Relaxed structures: I4/mmm TiGa3(101) on R-3c MgCO3(10-14)

4 cells of TiGa3(101) on 2 of MgCO3(10-14), with [010] along [20-2-1]; the film is strained by −2.6% and −3.2% in the plane and +2.2% along its normal. The learned potential PET-MAD placed the film on the substrate, for up to three pairs of terminations. DFT then relaxed up to 6 Å on each side of the interface, with the rest of the substrate held and the rest of the film rigid, and the same atoms of each slab alone.

The interface (28 C, 48 Ga, 28 Mg, 84 O and 16 Ti atoms), relaxed in r2SCAN+rVV10:
204
Lattice="0 7.2608 0 -9.2381 0 0 0 0 46.08" pbc="T T F"
O -6.215 1.506 6.611
O -1.596 1.506 6.611
O -7.647 5.138 6.611
O -3.028 5.138 6.611
O -8.193 2.322 7.233
O -3.574 2.322 7.233
O -5.668 5.951 7.233
O -1.049 5.951 7.233
C -6.894 2.317 7.288
C -2.275 2.317 7.288
C -6.968 5.948 7.287
C -2.349 5.948 7.287
Mg -4.66 0.52 7.454
Mg -0.041 0.52 7.454
Mg -9.201 4.151 7.453
Mg -4.582 4.151 7.453
O -6.306 3.18 8.077
O -1.687 3.18 8.077
O -7.554 6.811 8.077
O -2.935 6.811 8.077
O -5.275 0.828 9.366
O -0.656 0.828 9.366
O -8.583 4.458 9.366
O -3.964 4.458 9.366
O -7.96 1.653 10.071
C -4.622 1.653 10.101
O -3.341 1.653 10.071
C -0.003 1.653 10.101
Mg -6.915 3.457 10.066
Mg -2.296 3.457 10.066
C -9.236 5.283 10.101
O -5.899 5.284 10.069
C -4.617 5.283 10.101
O -1.279 5.284 10.069
Mg -6.944 7.088 10.066
Mg -2.325 7.088 10.066
O -5.256 2.472 10.854
O -0.637 2.472 10.854
O -8.603 6.102 10.854
O -3.984 6.102 10.854
O -6.284 0.133 12.057
O -1.665 0.133 12.057
O -7.573 3.763 12.057
O -2.954 3.763 12.057
O -8.217 0.952 12.815
C -6.929 0.952 12.815
O -3.598 0.952 12.815
C -2.309 0.952 12.815
Mg -4.619 2.768 12.815
Mg 0 2.768 12.815
C -6.929 4.583 12.815
O -5.64 4.583 12.815
C -2.309 4.583 12.815
O -1.021 4.583 12.815
Mg -4.619 6.398 12.815
Mg 0 6.398 12.815
O -6.284 1.772 13.572
O -1.665 1.772 13.572
O -7.573 5.403 13.572
O -2.954 5.403 13.572
O -8.594 3.071 14.772
O -3.975 3.071 14.772
O -5.263 6.701 14.772
O -0.644 6.701 14.772
O -7.949 0.261 15.529
C -4.619 0.261 15.529
O -3.33 0.261 15.529
C 0 0.261 15.529
Mg -6.929 2.076 15.529
Mg -2.309 2.076 15.529
O -5.908 3.891 15.529
C -4.619 3.891 15.529
O -1.289 3.891 15.529
C 0 3.891 15.529
Mg -6.929 5.706 15.529
Mg -2.309 5.706 15.529
O -5.263 1.081 16.287
O -0.644 1.081 16.287
O -8.594 4.711 16.287
O -3.975 4.711 16.287
O -7.573 2.379 17.486
O -2.954 2.379 17.486
O -6.284 6.01 17.486
O -1.665 6.01 17.486
Mg -4.619 1.384 18.243
Mg 0 1.384 18.243
C -6.929 3.199 18.243
O -5.64 3.199 18.243
C -2.309 3.199 18.243
O -1.021 3.199 18.243
Mg -4.619 5.014 18.243
Mg 0 5.014 18.243
O -8.217 6.829 18.243
C -6.929 6.829 18.243
O -3.598 6.829 18.243
C -2.309 6.829 18.243
O -6.284 0.389 19.001
O -1.665 0.389 19.001
O -7.573 4.019 19.001
O -2.954 4.019 19.001
O -8.583 1.681 20.212
O -3.992 1.689 20.208
O -5.267 5.327 20.224
O -0.628 5.311 20.194
O -1.269 2.515 20.948
C -9.232 6.13 20.947
Mg -6.923 0.677 20.991
Mg -2.321 0.699 20.966
C -9.226 2.504 20.956
O -5.912 2.497 20.997
C -4.626 2.507 20.966
Mg -6.915 4.324 20.99
Mg -2.3 4.329 20.969
O -7.948 6.119 20.991
C -4.616 6.136 20.982
O -3.335 6.141 20.96
O -8.576 3.317 21.715
O -3.977 3.338 21.695
O -0.636 6.97 21.673
O -5.263 6.936 21.755
O -2.948 0.99 22.916
O -1.645 4.641 22.914
O -7.532 0.91 23.015
O -6.273 4.637 23.019
Mg -0.033 0.008 23.604
O -1.002 1.812 23.643
C -2.3 1.851 23.641
Mg -0.009 3.628 23.632
C -6.931 1.804 23.738
Mg -4.569 3.632 23.664
O -3.574 5.46 23.699
C -2.281 5.498 23.662
Mg -4.599 7.259 23.717
O -5.645 1.821 23.768
C -6.893 5.392 23.849
O -8.178 5.456 23.819
O -2.913 2.716 24.313
O -1.645 6.35 24.331
O -7.606 2.647 24.412
O -6.214 6.097 24.698
Ga -4.024 0.595 26.513
Ga -8.936 2.282 26.524
Ga -8.831 5.843 26.549
Ga -4.144 4.005 26.572
Ti -5.974 5.979 26.899
Ti -1.373 0.41 27.33
Ti -5.955 2.282 27.371
Ti -1.382 4.095 27.385
Ga -7.846 0.467 28
Ga -7.841 4.071 28.046
Ga -3.292 5.902 28.033
Ga -3.274 2.286 28.201
Ga -5.166 0.392 28.986
Ga -5.223 4.191 29.007
Ga -0.587 2.257 29.086
Ga -0.528 5.901 29.075
Ga -2.552 0.428 29.948
Ga -7.161 2.271 29.931
Ga -2.563 4.12 29.948
Ga -7.176 5.916 29.943
Ti -9.118 0.459 30.843
Ti -4.535 2.276 30.811
Ti -9.123 4.082 30.841
Ti -4.509 5.909 30.873
Ga -6.457 0.461 31.694
Ga -1.845 2.276 31.714
Ga -6.464 4.087 31.694
Ga -1.837 5.907 31.716
Ga -3.766 0.459 32.595
Ga -8.385 2.274 32.595
Ga -3.766 4.089 32.595
Ga -8.385 5.904 32.595
Ga -1.098 0.462 33.486
Ga -5.717 2.277 33.486
Ga -1.098 4.092 33.486
Ga -5.717 5.907 33.486
Ti -7.664 0.46 34.359
Ti -3.045 2.275 34.359
Ti -7.664 4.09 34.359
Ti -3.045 5.905 34.359
Ga -4.983 0.462 35.221
Ga -0.364 2.277 35.221
Ga -4.983 4.093 35.221
Ga -0.364 5.908 35.221
Ga -2.3 0.46 36.116
Ga -6.919 2.275 36.116
Ga -2.3 4.09 36.116
Ga -6.919 5.905 36.116
Ga -8.855 0.461 36.943
Ga -4.236 2.276 36.943
Ga -8.855 4.091 36.943
Ga -4.236 5.906 36.943
Ti -6.168 0.458 37.891
Ti -1.549 2.273 37.891
Ti -6.168 4.088 37.891
Ti -1.549 5.904 37.891
Ga -3.33 0.46 38.806
Ga -7.949 2.276 38.806
Ga -3.33 4.091 38.806
Ga -7.949 5.906 38.806
Ga -0.318 0.458 39.485
Ga -4.937 2.273 39.485
Ga -0.318 4.088 39.485
Ga -4.937 5.903 39.485

The strained slab of I4/mmm TiGa3(101) alone (48 Ga and 16 Ti atoms), relaxed in r2SCAN+rVV10:
64
Lattice="0 7.2608 0 -9.2381 0 0 0 0 26.88" pbc="T T F"
Ga -4.031 0.467 6.892
Ga -8.649 2.282 6.891
Ga -4.029 4.098 6.892
Ga -8.65 5.913 6.892
Ti -1.239 0.467 7.785
Ti -5.858 2.283 7.784
Ti -1.239 4.098 7.784
Ti -5.858 5.913 7.785
Ga -7.757 0.467 8.523
Ga -3.138 2.282 8.523
Ga -7.757 4.098 8.523
Ga -3.138 5.913 8.524
Ga -4.992 0.467 9.489
Ga -0.372 2.283 9.489
Ga -4.991 4.098 9.489
Ga -0.372 5.913 9.489
Ga -2.416 0.468 10.389
Ga -7.035 2.283 10.389
Ga -2.416 4.098 10.389
Ga -7.035 5.913 10.389
Ti -9.016 0.467 11.327
Ti -4.397 2.282 11.327
Ti -9.016 4.097 11.327
Ti -4.397 5.913 11.327
Ga -6.355 0.468 12.171
Ga -1.736 2.283 12.171
Ga -6.355 4.098 12.171
Ga -1.736 5.913 12.171
Ga -3.65 0.466 13.071
Ga -8.269 2.282 13.071
Ga -3.65 4.097 13.071
Ga -8.269 5.912 13.071
Ga -0.983 0.469 13.962
Ga -5.602 2.284 13.962
Ga -0.983 4.099 13.962
Ga -5.602 5.915 13.962
Ti -7.549 0.467 14.835
Ti -2.93 2.282 14.835
Ti -7.549 4.098 14.835
Ti -2.93 5.913 14.835
Ga -4.868 0.47 15.697
Ga -0.249 2.285 15.697
Ga -4.868 4.1 15.697
Ga -0.249 5.915 15.697
Ga -2.185 0.467 16.592
Ga -6.804 2.282 16.592
Ga -2.185 4.098 16.592
Ga -6.804 5.913 16.592
Ga -8.74 0.468 17.419
Ga -4.121 2.283 17.419
Ga -8.74 4.098 17.419
Ga -4.121 5.914 17.419
Ti -6.053 0.466 18.367
Ti -1.434 2.281 18.367
Ti -6.053 4.096 18.367
Ti -1.434 5.911 18.367
Ga -3.215 0.468 19.282
Ga -7.834 2.283 19.282
Ga -3.215 4.098 19.282
Ga -7.834 5.913 19.282
Ga -0.203 0.465 19.961
Ga -4.822 2.28 19.961
Ga -0.203 4.096 19.961
Ga -4.822 5.911 19.961

The interface (28 C, 48 Ga, 28 Mg, 84 O and 16 Ti atoms), relaxed in r2SCAN+rVV10:
204
Lattice="0 7.2608 0 -9.2381 0 0 0 0 48" pbc="T T F"
O -6.215 1.506 7.341
O -1.596 1.506 7.341
O -7.647 5.138 7.341
O -3.028 5.138 7.341
O -8.193 2.322 7.963
C -6.894 2.317 8.018
O -3.574 2.322 7.963
C -2.275 2.317 8.018
C -6.968 5.948 8.017
C -2.349 5.948 8.017
O -5.668 5.951 7.963
O -1.049 5.951 7.963
Mg -4.66 0.52 8.184
Mg -0.041 0.52 8.184
Mg -9.201 4.151 8.184
Mg -4.582 4.151 8.184
O -6.306 3.18 8.807
O -1.687 3.18 8.807
O -7.554 6.811 8.807
O -2.935 6.811 8.807
O -5.275 0.828 10.096
O -0.656 0.828 10.096
O -8.583 4.458 10.096
O -3.964 4.458 10.096
O -7.96 1.653 10.801
C -4.622 1.653 10.831
O -3.341 1.653 10.801
C -0.003 1.653 10.831
Mg -6.915 3.457 10.796
Mg -2.296 3.457 10.796
C -9.236 5.283 10.831
O -5.899 5.284 10.799
C -4.617 5.283 10.831
O -1.279 5.284 10.799
Mg -6.944 7.088 10.796
Mg -2.325 7.088 10.796
O -5.256 2.472 11.584
O -0.637 2.472 11.584
O -8.603 6.102 11.584
O -3.984 6.102 11.584
O -6.284 0.133 12.788
O -1.665 0.133 12.788
O -7.573 3.763 12.788
O -2.954 3.763 12.788
O -8.217 0.952 13.545
C -6.929 0.952 13.545
O -3.598 0.952 13.545
C -2.309 0.952 13.545
Mg -4.619 2.768 13.545
Mg 0 2.768 13.545
C -6.929 4.583 13.545
O -5.64 4.583 13.545
C -2.309 4.583 13.545
O -1.021 4.583 13.545
Mg -4.619 6.398 13.545
Mg 0 6.398 13.545
O -6.284 1.772 14.302
O -1.665 1.772 14.302
O -7.573 5.403 14.302
O -2.954 5.403 14.302
O -8.594 3.071 15.502
O -3.975 3.071 15.502
O -5.263 6.701 15.502
O -0.644 6.701 15.502
O -7.949 0.261 16.259
C -4.619 0.261 16.259
O -3.33 0.261 16.259
C 0 0.261 16.259
Mg -6.929 2.076 16.259
Mg -2.309 2.076 16.259
O -5.908 3.891 16.259
C -4.619 3.891 16.259
O -1.289 3.891 16.259
C 0 3.891 16.259
Mg -6.929 5.706 16.259
Mg -2.309 5.706 16.259
O -5.263 1.081 17.017
O -0.644 1.081 17.017
O -8.594 4.711 17.017
O -3.975 4.711 17.017
O -7.573 2.379 18.216
O -2.954 2.379 18.216
O -6.284 6.01 18.216
O -1.665 6.01 18.216
Mg -4.619 1.384 18.973
Mg 0 1.384 18.973
C -6.929 3.199 18.973
O -5.64 3.199 18.973
C -2.309 3.199 18.973
O -1.021 3.199 18.973
Mg -4.619 5.014 18.973
Mg 0 5.014 18.973
O -8.217 6.829 18.973
C -6.929 6.829 18.973
O -3.598 6.829 18.973
C -2.309 6.829 18.973
O -6.284 0.389 19.731
O -1.665 0.389 19.731
O -7.573 4.019 19.731
O -2.954 4.019 19.731
O -8.584 1.681 20.936
O -3.974 1.681 20.933
O -5.253 5.324 20.942
O -0.625 5.32 20.935
Mg -6.922 0.69 21.721
Mg -2.308 0.694 21.714
C -9.222 2.501 21.688
O -5.891 2.497 21.717
C -4.607 2.503 21.686
O -1.267 2.504 21.704
Mg -6.906 4.323 21.712
Mg -2.286 4.329 21.708
C -9.222 6.137 21.689
O -7.938 6.128 21.716
C -4.609 6.138 21.696
O -3.325 6.135 21.702
O -8.571 3.32 22.433
O -3.959 3.333 22.418
O -0.626 6.967 22.427
O -5.25 6.957 22.451
O -7.522 0.967 23.723
O -2.911 0.975 23.69
O -6.275 4.603 23.698
O -1.647 4.62 23.669
Mg -4.564 3.655 24.347
Mg -4.6 0.011 24.387
Mg -0.003 0.006 24.364
C -2.309 1.856 24.441
Mg -9.207 3.633 24.353
C -2.247 5.479 24.447
C -6.927 1.833 24.49
O -1.01 1.828 24.509
O -8.167 5.454 24.526
C -6.874 5.451 24.479
O -3.546 5.473 24.497
O -5.634 1.833 24.558
O -2.969 2.714 25.074
O -1.572 6.29 25.129
O -7.608 2.666 25.162
O -6.193 6.256 25.185
Ga -2.606 0.842 27.636
Ga -7.091 6.325 27.598
Ga -7.332 2.682 27.701
Ga -2.601 4.502 27.684
Ga -8.813 0.773 28.284
Ga -8.792 4.583 28.331
Ga -4.205 6.313 28.303
Ga -4.153 2.678 28.379
Ti -5.965 0.897 29.248
Ti -1.313 2.677 29.198
Ti -5.969 4.472 29.222
Ti -1.353 6.306 29.304
Ga -3.273 0.855 30.18
Ga -7.906 2.679 30.229
Ga -3.278 4.502 30.203
Ga -7.886 6.321 30.177
Ga -0.592 0.874 31.029
Ga -5.206 2.687 31.034
Ga -0.592 4.484 31.034
Ga -5.217 6.309 31.015
Ga -7.122 0.861 31.917
Ga -2.503 2.678 31.907
Ga -7.122 4.505 31.915
Ga -2.511 6.313 31.915
Ti -4.455 0.863 32.786
Ti -9.071 2.68 32.796
Ti -4.454 4.498 32.793
Ti -9.074 6.311 32.785
Ga -1.768 0.868 33.684
Ga -6.387 2.683 33.684
Ga -1.768 4.498 33.684
Ga -6.387 6.313 33.684
Ga -8.333 0.864 34.57
Ga -3.714 2.679 34.57
Ga -8.333 4.494 34.57
Ga -3.714 6.31 34.57
Ga -5.666 0.867 35.461
Ga -1.047 2.682 35.461
Ga -5.666 4.497 35.461
Ga -1.047 6.312 35.461
Ti -2.982 0.864 36.305
Ti -7.601 2.679 36.305
Ti -2.982 4.495 36.305
Ti -7.601 6.31 36.305
Ga -0.322 0.866 37.222
Ga -4.941 2.681 37.222
Ga -0.322 4.497 37.222
Ga -4.941 6.312 37.222
Ga -6.953 0.866 38.103
Ga -2.334 2.681 38.103
Ga -6.953 4.496 38.103
Ga -2.334 6.311 38.103
Ga -4.247 0.863 39.048
Ga -8.866 2.679 39.048
Ga -4.247 4.494 39.048
Ga -8.866 6.309 39.048
Ti -1.519 0.865 39.829
Ti -6.138 2.68 39.829
Ti -1.519 4.495 39.829
Ti -6.138 6.311 39.829
Ga -8.002 0.864 40.718
Ga -3.382 2.679 40.718
Ga -8.002 4.494 40.718
Ga -3.382 6.309 40.718

The strained slab of I4/mmm TiGa3(101) alone (48 Ga and 16 Ti atoms), relaxed in r2SCAN+rVV10:
64
Lattice="0 7.2608 0 -9.2381 0 0 0 0 26.88" pbc="T T F"
Ga -2.385 0.862 6.886
Ga -7.004 2.677 6.886
Ga -2.385 4.492 6.886
Ga -7.004 6.307 6.886
Ga -8.588 0.862 7.576
Ga -3.969 2.677 7.576
Ga -8.588 4.492 7.576
Ga -3.969 6.307 7.576
Ti -5.738 0.861 8.496
Ti -1.119 2.677 8.496
Ti -5.738 4.492 8.496
Ti -1.119 6.307 8.496
Ga -3.052 0.862 9.425
Ga -7.671 2.677 9.425
Ga -3.052 4.492 9.425
Ga -7.671 6.307 9.425
Ga -0.372 0.861 10.273
Ga -4.991 2.677 10.273
Ga -0.372 4.492 10.273
Ga -4.991 6.307 10.273
Ga -6.91 0.862 11.145
Ga -2.291 2.677 11.145
Ga -6.91 4.492 11.145
Ga -2.291 6.307 11.145
Ti -4.242 0.861 12.03
Ti -8.861 2.676 12.03
Ti -4.242 4.491 12.03
Ti -8.861 6.306 12.03
Ga -1.562 0.863 12.921
Ga -6.181 2.678 12.921
Ga -1.562 4.493 12.921
Ga -6.181 6.308 12.921
Ga -8.127 0.859 13.808
Ga -3.508 2.675 13.808
Ga -8.127 4.49 13.808
Ga -3.508 6.305 13.808
Ga -5.46 0.862 14.699
Ga -0.841 2.677 14.699
Ga -5.46 4.492 14.699
Ga -0.841 6.308 14.699
Ti -2.776 0.86 15.543
Ti -7.395 2.675 15.543
Ti -2.776 4.49 15.543
Ti -7.395 6.305 15.543
Ga -0.116 0.862 16.459
Ga -4.735 2.677 16.459
Ga -0.116 4.492 16.459
Ga -4.735 6.307 16.459
Ga -6.747 0.861 17.34
Ga -2.128 2.676 17.34
Ga -6.747 4.491 17.34
Ga -2.128 6.306 17.34
Ga -4.04 0.859 18.286
Ga -8.659 2.674 18.286
Ga -4.04 4.489 18.286
Ga -8.659 6.304 18.286
Ti -1.313 0.86 19.067
Ti -5.932 2.676 19.067
Ti -1.313 4.491 19.067
Ti -5.932 6.306 19.067
Ga -7.795 0.859 19.955
Ga -3.176 2.674 19.955
Ga -7.795 4.489 19.955
Ga -3.176 6.304 19.955
